Relaxed surfaces of Sr2NbMoO6 (C2/m)

Miller indices refer to the conventional cell with roughly a = 10.0 Å, b = 5.8 Å, c = 5.8 Å, beta = 125.4°. A slab's termination, or an adsorbate's site, needn't be the most stable one. Unless it was free, the lattice is the bulk crystal's, which may come from another functional.

A (11-1) slab (4 Mo, 4 Nb, 24 O and 8 Sr atoms), relaxed in r2SCAN+U with the first 17 atoms held:
40
Lattice="5.6883 0 0 0.0297 5.6989 0 0 0 29.861" pbc="T T F"
Mo 0.019 0.033 11.986
O 1.268 1.72 11.996
Nb 2.878 2.882 11.986
O 4.488 4.044 11.975
O 1.719 4.476 12.223
Sr 2.893 0.069 14.029
O 3.063 2.709 13.956
Sr 0.024 2.879 13.991
O 5.542 0.239 14.064
O 1.226 4.171 15.797
Nb 0.038 0.066 16.034
O 1.648 1.228 16.023
Mo 2.897 2.915 16.034
O 4.146 4.603 16.045
O 4.568 1.66 16.271
Sr 2.872 0.063 18.039
O 0.252 5.592 18.004
O 1.397 4.341 7.758
O 1.389 1.396 8.031
Mo 2.862 2.872 7.974
O 4.336 4.356 8.033
Nb 0.078 5.677 8.095
O 4.339 1.395 8.21
Sr 2.858 0 9.817
Sr 0.017 2.844 9.855
O 2.7 3.068 9.977
O 0.258 5.514 9.95
O 4.032 1.288 11.721
Sr 0.084 2.961 18.045
O 2.757 3.119 18.121
O 4.05 1.33 19.89
Mo 0.065 0.095 20.129
O 1.284 1.809 20.074
Nb 2.907 2.962 20.119
O 4.544 4.084 20.119
O 1.787 4.566 20.323
Sr 0.039 2.846 21.949
Sr 3.063 0.203 21.952
O 3.042 2.737 22.075
O 5.543 0.32 22.196

A (100) slab (6 Mo, 6 Nb, 36 O and 12 Sr atoms), relaxed in r2SCAN+U with the first 20 atoms held:
60
Lattice="8.0729 0 0 0.0735 8.0971 0 0 0 25.8136" pbc="T T F"
O 7.813 3.816 11.715
O 3.813 7.865 11.715
O 0.304 0.242 11.839
Sr 2.068 2.049 11.777
Sr 6.049 2.01 11.777
O 4.378 4.291 11.839
Sr 2.049 6.058 11.777
Sr 6.141 6.097 11.777
O 6.113 0.011 13.471
O 4.065 2.079 13.527
O 2.113 4.06 13.472
O 0.065 6.128 13.527
Nb 0 0 13.785
Mo 4.036 0 13.785
Mo 0.037 4.049 13.785
Nb 4.073 4.049 13.785
O 8.082 1.97 14.042
O 4.082 6.018 14.042
O 6.034 4.037 14.098
O 2.034 8.086 14.098
O 3.758 3.908 7.667
O 7.831 7.957 7.667
O 4.22 0.233 7.791
O 0.22 4.282 7.791
Sr 6.144 1.79 7.922
Sr 2.232 2.017 7.921
Sr 2.144 5.839 7.922
Sr 6.305 6.065 7.921
O 0.309 2.057 9.542
O 6.161 3.757 9.483
O 4.382 6.106 9.542
O 2.161 7.806 9.483
Mo 4.102 4.026 9.72
Nb 8.103 3.995 9.729
Nb 4.103 8.043 9.729
Mo 0.102 8.074 9.72
O 3.806 1.943 9.937
O 7.879 5.992 9.937
O 6.001 0.214 9.977
O 2.001 4.262 9.977
O 4.337 0.212 15.817
O 3.79 3.828 15.778
O 0.338 4.26 15.817
O 7.863 7.877 15.778
Sr 2.008 1.992 15.929
Sr 6.117 2.061 15.919
Sr 6.082 6.04 15.929
Sr 2.117 6.11 15.919
O 6.165 4.042 17.548
O 2.165 8.09 17.548
O 8.088 2.09 17.573
O 4.088 6.138 17.573
Nb 4.097 0.042 17.662
Nb 0.097 4.09 17.662
Mo 4.059 4.032 17.776
Mo 8.132 8.08 17.776
O 4.034 1.944 17.903
O 8.107 5.993 17.903
O 1.975 4.021 17.987
O 6.048 8.069 17.987

A (021) slab (10 Mo, 10 Nb, 60 O and 20 Sr atoms, net moment 2 μB), relaxed in r2SCAN+U with the first 34 atoms held:
100
Lattice="9.9175 0 0 -3.4039 10.8995 0 0 0 27.6298" pbc="T T F"
Nb 8.271 2.468 11.968
Nb 6.569 7.918 11.968
O 6.557 3.21 12.645
Sr 1.626 3.464 12.556
O 4.855 8.66 12.645
Sr -0.076 8.913 12.556
O 2.411 0.464 12.719
O 0.709 5.914 12.719
O 7.806 0.706 12.755
O 6.104 6.156 12.755
Mo 4.954 4.448 13.183
Mo 3.252 9.897 13.183
O 3.804 2.739 13.61
O -0.718 2.981 13.646
O 2.102 8.189 13.61
O -2.42 8.431 13.646
O 5.053 0.235 13.72
O 3.351 5.685 13.72
Sr -1.636 5.431 13.809
Sr -3.338 10.881 13.809
Nb 3.339 0.977 14.397
Nb 1.637 6.427 14.397
Sr 6.613 1.973 14.985
Sr 4.911 7.423 14.985
O 1.626 1.719 15.073
O 5.695 4.423 15.147
O -0.076 7.169 15.073
O 3.993 9.873 15.147
O 1.173 4.665 15.183
O -0.529 10.115 15.184
Mo 0.023 2.957 15.611
Mo -1.679 8.406 15.611
O 8.79 1.248 16.038
O 7.089 6.698 16.038
O 8.122 2.525 7.383
O 6.178 7.875 7.357
O 2.339 3.401 7.904
O 0.602 8.878 7.908
Sr 3.119 1.034 7.96
Sr 1.378 6.48 7.998
Mo 6.647 2.046 8.281
Mo 4.855 7.49 8.434
O 3.745 5.833 8.713
O 5.385 0.383 8.84
O 0.951 0.457 8.795
O -0.804 5.971 8.809
O 3.383 8.723 8.831
Sr 0.08 2.905 8.913
Sr -1.651 8.366 8.9
O 5.035 3.18 8.966
Nb 3.293 3.973 9.442
Nb 1.555 9.476 9.446
O 1.6 4.773 10.168
O 5.59 7.292 10.249
O -0.128 10.158 10.218
Sr 4.816 10.49 10.237
O 7.286 1.952 10.257
O 2.787 2.214 10.318
Sr 6.555 4.906 10.255
O 1.138 7.65 10.285
Mo 1.628 0.471 10.715
Mo -0.065 5.941 10.721
O -2.929 9.639 11.134
O -1.181 4.209 11.187
O 4.197 4.497 11.218
O 2.522 9.906 11.21
Sr 4.954 1.472 11.347
O 0.014 1.69 11.265
O -1.68 7.172 11.272
Sr 3.205 6.888 11.436
O 4.231 1.529 16.145
Sr 3.458 4.059 16.148
O 8.351 4.181 16.135
O 2.505 6.933 16.072
Sr 1.788 9.352 16.142
O 6.645 9.655 16.125
Nb 6.63 4.929 16.952
Nb 4.928 10.356 16.959
Sr 1.61 0.467 17.264
Sr -0.026 5.915 17.269
O 6.589 0.268 17.496
O 4.948 5.716 17.531
O 0.743 2.991 17.587
O 6.21 3.083 17.616
O -0.992 8.385 17.599
O 4.537 8.575 17.633
Mo 4.966 1.456 18.012
Mo 3.361 6.924 18.287
O 9.355 0.09 18.422
O 7.689 5.48 18.423
Sr 8.444 2.383 18.597
O 0.317 10.733 18.59
O 3.313 2.546 18.722
O 2.017 5.279 18.708
Sr 6.704 7.75 18.711
O 1.587 8.017 18.806
Nb 1.745 3.489 19.106
Nb 0.015 8.948 19.088
O 0.484 3.041 20.297
O -1.231 8.549 20.314

A (11-2) slab (10 Mo, 10 Nb, 60 O and 20 Sr atoms), relaxed in r2SCAN+U with the first 34 atoms held:
100
Lattice="9.8738 0 0 3.3426 10.889 0 0 0 27.4734" pbc="T T F"
Nb 6.64 1.036 11.942
Nb 8.311 6.481 11.942
O 8.149 2.224 12.449
O 9.82 7.668 12.449
Sr 3.362 2.043 12.583
Sr 5.034 7.487 12.583
O 4.307 4.495 12.702
O 5.978 9.939 12.702
O 9.179 4.96 12.875
O 10.85 10.404 12.876
Mo 9.949 3.024 13.162
Mo 11.62 8.468 13.162
O 0.845 1.087 13.449
O 2.517 6.532 13.449
O 5.718 1.552 13.622
O 7.389 6.997 13.622
Sr 6.662 4.004 13.742
Sr 8.333 9.449 13.742
O 1.876 3.823 13.875
O 3.547 9.268 13.875
Nb 3.385 5.011 14.383
Nb 5.056 10.456 14.383
O 3.222 0.754 14.891
O 4.894 6.199 14.891
Sr 8.31 0.573 15.024
Sr 9.981 6.018 15.024
O 9.254 3.025 15.143
O 10.926 8.47 15.144
O 4.253 3.49 15.317
O 5.924 8.935 15.317
Mo 5.023 1.554 15.604
Mo 6.694 6.999 15.604
O 7.464 5.062 15.89
O 9.135 10.507 15.89
O 7.017 1.008 7.324
O 8.444 6.555 7.33
O 2.717 2.013 7.89
Sr 3.464 4.989 7.935
O 4.367 7.351 7.896
Sr 5.229 10.477 7.957
Mo 9.876 5.995 8.247
Mo 8.286 0.423 8.379
O 12.553 9.581 8.404
O 10.813 4.162 8.646
Sr 4.924 1.484 8.818
O 5.696 4.442 8.76
O 7.463 10.009 8.788
O 9.995 1.33 8.931
Sr 6.555 6.814 8.858
O 11.685 6.804 8.999
Nb 1.7 2.552 9.419
Nb 3.379 7.938 9.404
O 4.899 9.1 10.03
O 3.215 3.635 10.089
O 7.633 0.475 10.214
Sr 8.3 3.539 10.196
O 9.299 5.953 10.239
Sr 9.889 8.887 10.189
O 2.469 0.938 10.416
O 4.157 6.394 10.441
Mo 5.032 4.467 10.699
Mo 6.716 9.931 10.688
O 5.843 2.527 10.961
O 7.501 7.986 10.977
O 12.289 8.526 11.133
O 10.603 2.998 11.167
Sr 0.142 0.007 11.334
Sr 1.752 5.457 11.294
O 6.834 5.296 11.402
O 8.51 10.744 11.423
O 0.812 0.114 16.127
Sr 1.647 2.694 16.136
O 2.505 5.513 16.054
Sr 3.279 7.964 16.111
O 6.793 2.344 16.358
O 8.445 7.819 16.412
Nb 8.335 3.546 16.962
Nb 10.022 8.979 16.982
Sr 5.093 4.532 17.348
Sr 6.858 9.956 17.327
O 11.573 10.197 17.344
O 9.852 4.731 17.366
O 4.308 1.51 17.58
O 5.966 6.911 17.575
O 9.148 1.946 17.799
O 10.805 7.432 17.808
Mo 0.172 0.092 18.024
Mo 1.738 5.543 18.291
O 7.288 4.105 18.433
O 4.352 9.076 18.381
O 9.021 9.635 18.447
O 2.69 3.624 18.484
Sr 6.632 1.086 18.601
Sr 8.321 6.47 18.656
O 1.985 0.672 18.967
Nb 3.317 1.987 19.101
O 3.682 6.157 19.069
Nb 4.998 7.458 19.087
O 6.389 7.405 20.22
O 4.685 1.893 20.251

A (22-1) slab (10 Mo, 10 Nb, 60 O and 20 Sr atoms), relaxed in r2SCAN+U with the first 40 atoms held:
100
Lattice="9.9398 0 0 3.3679 10.8812 0 0 0 27.4035" pbc="T T F"
Mo 3.356 4.945 11.73
Mo 5.04 10.385 11.73
Sr 6.64 3.949 12.318
Sr 8.324 9.39 12.318
O 5.666 1.507 12.383
O 1.545 4.152 12.423
O 7.349 6.948 12.383
O 3.229 9.593 12.423
O 1.148 1.367 12.554
O 2.832 6.808 12.554
Nb 9.979 2.966 12.944
Nb 11.663 8.407 12.944
O 8.869 4.565 13.333
O 10.553 10.005 13.334
O 8.473 1.78 13.464
O 4.352 4.425 13.504
O 10.157 7.22 13.464
O 6.036 9.865 13.504
Sr 3.377 1.983 13.569
Sr 5.061 7.423 13.57
Mo 6.661 0.987 14.157
Mo 8.345 6.428 14.157
Sr 1.69 5.432 14.745
Sr 3.373 10.873 14.745
O 4.85 0.194 14.85
O 10.655 2.99 14.81
O 6.534 5.635 14.85
O 12.339 8.431 14.81
O 6.138 2.85 14.98
O 7.822 8.291 14.981
Nb 5.028 4.449 15.37
Nb 6.712 9.89 15.37
O 2.235 0.607 15.76
O 3.919 6.047 15.76
O 7.657 0.467 15.931
O 3.522 3.263 15.891
O 9.341 5.908 15.931
O 5.206 8.704 15.891
Sr 8.367 3.466 15.996
Sr 10.051 8.906 15.996
O 2.944 5.026 7.217
O 4.627 10.464 7.215
O 8.938 1.651 8.236
Nb 11.462 5.438 8.24
O 10.623 7.092 8.235
Nb 13.147 10.878 8.24
O 10.29 4.036 8.603
O 11.974 9.478 8.608
O 4.002 1.461 8.805
Sr 4.863 4.525 8.81
O 5.685 6.899 8.805
Sr 6.546 9.967 8.81
Mo 8.38 3.388 9.274
Mo 10.063 8.828 9.274
O 6.5 2.686 9.845
O 8.182 8.128 9.843
O 0.737 0.056 9.893
O 2.416 5.495 9.895
Sr 1.769 2.397 10.098
O 7.754 5.243 10.096
Sr 3.452 7.837 10.098
O 9.437 10.683 10.097
Nb 5.007 1.459 10.395
Nb 6.691 6.9 10.395
O 3.942 3.148 10.873
O 5.626 8.588 10.873
O 9.276 2.885 10.992
O 10.959 8.325 10.993
O 3.475 0.323 11.099
O 5.159 5.763 11.1
Sr 8.176 0.507 11.321
Sr 9.861 5.948 11.322
Mo 1.703 2.474 16.588
Mo 3.387 7.915 16.588
Sr 4.892 1.499 17.21
O 9.78 1.729 17.154
O 5.783 4.476 17.228
Sr 6.577 6.94 17.21
O 11.465 7.169 17.154
O 7.466 9.917 17.228
O 11.12 4.343 17.337
O 12.804 9.784 17.337
Nb 8.313 0.491 17.9
Nb 9.997 5.932 17.901
O 7.2 2.114 18.167
O 8.884 7.554 18.167
O 2.51 1.984 18.398
O 8.558 4.657 18.375
Sr 3.381 5.052 18.444
O 4.194 7.425 18.398
O 10.242 10.098 18.375
Sr 5.065 10.491 18.444
Mo 6.602 3.902 19.072
Mo 8.286 9.343 19.072
Sr 10.212 2.883 19.317
Sr 11.895 8.324 19.317
O 9.34 0.521 19.492
O 11.024 5.962 19.492
O 5.113 4.225 20.019
O 6.798 9.666 20.019

A (51-3) slab (8 Mo, 8 Nb, 48 O and 16 Sr atoms), relaxed in r2SCAN+U with the first 26 atoms held:
80
Lattice="5.6989 0 0 0.0068 13.9329 0 0 0 28.4289" pbc="T T F"
O 5.497 5.623 11.793
O 1.25 8.193 12.22
O 4.529 1.311 12.465
O 4.008 7.97 12.658
O 1.588 1.087 12.903
O 3.04 3.658 13.33
Nb 0 0 13.388
Sr 5.681 3.488 13.361
Mo 0.003 6.966 13.388
O 2.666 10.275 13.446
Sr 0.025 10.445 13.415
O 4.118 12.846 13.873
O 1.697 5.963 14.118
O 1.177 12.622 14.311
O 4.455 5.739 14.556
Nb 2.868 4.652 15.041
Sr 2.85 8.14 15.014
O 0.208 8.31 14.983
Mo 2.871 11.618 15.041
O 5.527 0.994 15.099
Sr 2.886 1.164 15.068
O 1.28 3.564 15.526
O 4.565 10.615 15.77
O 4.038 3.341 15.964
O 1.624 10.391 16.209
O 3.076 12.962 16.635
O 2.709 8.226 7.088
O 3.042 1.208 7.444
Mo 2.827 6.961 8.331
Sr 2.787 3.502 8.435
Sr 2.987 10.232 8.429
O 0.306 3.312 8.645
Nb 2.681 13.838 8.637
O 5.427 10.036 8.679
O 1.059 12.945 8.653
O 4.362 5.789 9.176
O 3.951 12.567 9.177
O 1.548 5.704 9.51
Nb 5.681 4.598 9.992
O 3.01 8.164 10.031
Mo 5.673 11.541 9.964
Sr 5.646 8.086 10.062
O 2.571 0.915 10.207
Sr 5.644 1.296 10.224
O 4.074 3.458 10.559
O 1.7 10.59 10.77
O 1.149 3.37 11.153
O 4.414 10.381 11.248
O 0.182 12.98 11.644
Sr 2.859 5.758 11.705
Nb 2.838 9.272 11.74
Mo 2.825 2.331 11.788
Sr 2.799 12.683 11.827
Mo 0.043 2.32 16.641
Sr 0.074 5.902 16.602
Nb 0.036 9.313 16.689
Sr 0.016 12.826 16.724
O 2.691 5.605 16.785
O 4.16 8.202 17.18
O 1.718 1.281 17.276
O 1.174 7.995 17.659
O 4.493 1.194 17.871
Sr 2.922 3.355 18.204
O 0.3 3.736 18.223
Nb 2.886 0.053 18.437
O 5.562 10.42 18.397
Sr 2.927 10.498 18.367
Mo 2.898 7.044 18.465
O 1.327 12.88 18.919
O 4.615 6.012 19.251
O 4.212 12.796 19.254
O 3.148 8.549 19.75
O 2.561 1.339 19.784
Nb 0.191 4.746 19.793
O 1.807 5.65 19.78
Sr 0.081 1.149 19.994
Sr 5.587 8.349 20
Mo 0.048 11.621 20.098
O 5.523 3.443 20.986
O 0.167 10.355 21.34

A (13-1) slab (6 Mo, 6 Nb, 36 O and 12 Sr atoms), relaxed in r2SCAN+U with the first 24 atoms held:
60
Lattice="8.0309 0 0 -3.9879 9.0804 0 0 0 26.2301" pbc="T T F"
O 4.276 0.066 11.299
Sr 2.024 4.524 11.299
Sr -1.991 4.584 11.331
O 3.788 9.042 11.332
O 2.093 6.933 12.054
O 3.713 2.705 12.169
Mo 0.025 7.281 12.215
Nb 4.041 7.281 12.215
O 0.325 2.776 12.261
O -2.043 7.628 12.376
Sr 6.03 0.897 13.099
Sr 2.014 0.957 13.131
O -0.237 5.415 13.131
O 4.293 5.52 13.099
O 6.099 3.306 13.854
Nb 0.015 3.654 14.015
Mo 4.031 3.654 14.015
O 3.731 8.159 13.969
O 0.342 8.23 14.061
O 1.962 4.002 14.176
O 3.768 1.788 14.931
O 0.268 1.893 14.898
Sr -1.984 6.351 14.899
Sr 2.032 6.411 14.931
O -0.146 7.302 7.964
Sr 6.123 2.7 8.123
O -1.891 5.145 8.169
Mo 4.04 5.579 8.586
O 4.454 1.039 8.738
Nb -0.036 5.649 8.736
O -0.312 0.874 8.755
O 1.929 5.712 8.86
Sr -1.996 8.325 9.374
O 0.033 3.705 9.477
Sr 1.969 8.274 9.478
O 4.052 3.627 9.629
O 2.031 1.547 10.353
Mo -0.002 1.806 10.383
Nb 3.977 1.841 10.374
O -0.443 6.317 10.427
O 4.406 6.498 10.371
O 6.081 2.129 10.696
O -2.025 8.805 15.534
Mo 0.014 0.048 15.847
O 4.498 4.618 15.803
Nb 4.067 0.013 15.857
O 6.013 0.307 15.877
O -0.35 4.437 15.859
O 0.004 7.308 16.601
Sr 2.087 2.661 16.752
O 4.022 7.23 16.753
Sr 6.051 2.61 16.855
O 2.127 5.223 17.371
O 3.59 0.815 17.492
O 0.324 0.981 17.475
Nb 4.091 5.285 17.494
Mo 0.016 5.356 17.644
O -2.085 5.79 18.061
Sr -2.067 8.234 18.107
O 4.202 3.632 18.266

A (31-3) slab (6 Mo, 6 Nb, 36 O and 12 Sr atoms), relaxed in r2SCAN+U with the first 24 atoms held:
60
Lattice="8.0309 0 0 -4.0031 9.0149 0 0 0 26.2123" pbc="T T F"
Sr 2.042 0.989 11.26
Sr 6.057 0.999 11.327
O -0.217 5.457 11.261
O 4.313 5.546 11.326
O 2.113 7.231 11.825
O -0.275 2.82 12.144
Mo 0.045 7.312 12.2
Nb 4.061 7.312 12.2
O 4.368 2.789 12.256
O -2.023 7.393 12.574
O 7.811 0.062 13.074
O 4.311 0.151 13.138
Sr -1.964 4.609 13.073
Sr 2.052 4.62 13.14
O 2.111 1.836 13.638
Mo 0.043 1.917 14.013
Nb 4.058 1.917 14.013
O 3.751 6.44 13.956
O 0.362 6.409 14.069
O 6.005 1.998 14.387
O 3.806 3.683 14.887
Sr 2.061 8.229 14.885
O 0.305 3.772 14.951
Sr -1.954 8.24 14.952
O 2.148 0.347 8.005
O -0.061 7.239 7.958
Sr 2.117 2.842 8.062
Mo -3.943 8.982 8.54
O 0.445 4.499 8.722
O 3.738 4.665 8.738
Nb -0.031 8.905 8.695
O 1.937 8.95 8.837
Sr -1.968 6.163 9.361
Sr 1.974 6.316 9.413
O 3.863 1.828 9.491
O 0.317 1.901 9.607
O 6.062 3.635 10.135
Nb -0.03 3.663 10.342
Mo 4.062 3.711 10.36
O 4.396 8.127 10.366
O -0.431 8.252 10.395
O 2.078 3.695 10.79
O -1.99 5.533 15.422
O 0.52 0.978 15.817
O 3.723 1.101 15.847
Mo 4.057 5.518 15.852
Nb 0.118 5.565 15.87
O 2.057 5.594 16.078
O -0.23 7.327 16.605
O 4.256 7.401 16.721
Sr 6.144 2.913 16.797
Sr 2.056 3.066 16.852
O 6.182 0.28 17.375
Nb 0.119 0.324 17.517
O 4.38 4.564 17.474
O -0.358 4.73 17.49
Mo 4.031 0.247 17.672
Sr -2.029 6.388 18.15
O -2.06 8.881 18.207
O 0.149 1.99 18.255

A (31-2) slab (10 Mo, 10 Nb, 60 O and 20 Sr atoms), relaxed in r2SCAN+U with the first 34 atoms held:
100
Lattice="9.8637 0 0 -3.3499 10.9162 0 0 0 27.5039" pbc="T T F"
Mo 3.309 0.934 11.935
Mo 1.634 6.392 11.935
O 3.223 5.144 12.491
O 1.548 10.602 12.491
O -0.666 2.947 12.585
Sr -1.64 5.381 12.576
O -2.341 8.405 12.585
Sr -3.315 10.838 12.575
O 4.223 2.561 12.905
O 2.548 8.019 12.905
Nb 4.939 4.395 13.154
Nb 3.264 9.853 13.154
O 7.331 0.771 13.403
O 5.655 6.229 13.403
O 2.356 0.385 13.723
Sr 1.655 3.41 13.733
O 0.681 5.843 13.723
Sr -0.02 8.868 13.733
O 6.655 3.647 13.817
O 4.98 9.105 13.817
Mo 8.244 2.399 14.373
Mo 6.569 7.857 14.373
O -0.032 1.151 14.928
O -1.706 6.609 14.928
Sr 4.969 1.388 15.013
O 4.268 4.412 15.022
Sr 3.294 6.846 15.013
O 2.593 9.871 15.022
O -0.707 4.027 15.343
O -2.382 9.485 15.343
Nb 1.685 0.402 15.592
Nb 0.01 5.86 15.592
O 2.401 2.236 15.841
O 0.726 7.694 15.841
O 3.759 0.872 7.434
O 2.084 6.33 7.434
O 9.418 0.065 7.754
Sr 8.571 2.354 7.779
O 7.743 5.525 7.754
Sr 6.895 7.813 7.779
O 5.338 3.469 8.277
O 3.663 8.926 8.277
Nb 5.046 1.649 8.425
Nb 3.371 7.107 8.425
O 6.728 0.856 8.706
O 5.053 6.314 8.706
Sr 1.632 0.48 8.811
Sr -0.044 5.939 8.811
O 0.785 2.922 8.879
O -0.891 8.381 8.879
Mo 6.594 4.937 9.34
Mo 4.919 10.395 9.34
O 8.143 3.628 9.979
O 6.468 9.086 9.98
O 4.325 1.495 10.143
O 2.65 6.953 10.144
Sr 3.239 3.946 10.282
Sr 1.564 9.404 10.282
O 9.166 1.085 10.408
O 7.491 6.543 10.408
Nb 0.032 2.932 10.69
Nb -1.643 8.39 10.69
O 0.739 4.778 10.929
O -0.936 10.236 10.929
O 5.557 4.376 11.197
O 3.882 9.834 11.197
Sr 6.691 2.02 11.44
O 1.742 2.195 11.378
Sr 5.015 7.478 11.44
O 0.067 7.653 11.377
O 7.215 1.777 16.054
O 5.54 7.235 16.054
O 1.699 5.107 16.224
O 0.024 10.565 16.224
Sr 6.606 4.823 16.315
Sr 4.931 10.281 16.315
Mo 3.293 3.892 16.926
Mo 1.618 9.35 16.926
O 0.955 0.373 17.435
O 4.998 2.741 17.402
O -0.72 5.831 17.435
O 3.323 8.199 17.402
Sr 0.141 2.865 17.495
Sr -1.533 8.323 17.495
O 5.701 0.204 17.89
Nb 6.706 1.837 17.871
O 4.026 5.662 17.89
Nb 5.032 7.295 17.871
O 7.484 3.571 18.343
O 5.809 9.029 18.343
O 8.312 0.945 18.449
O 6.637 6.403 18.449
O 2.24 3.242 18.47
O 0.565 8.7 18.47
Sr 3.251 0.978 18.65
Sr 1.576 6.436 18.65
Mo -1.587 5.316 19.28
Mo -3.262 10.774 19.28
O 1.582 0.139 20.236
O -0.093 5.597 20.236
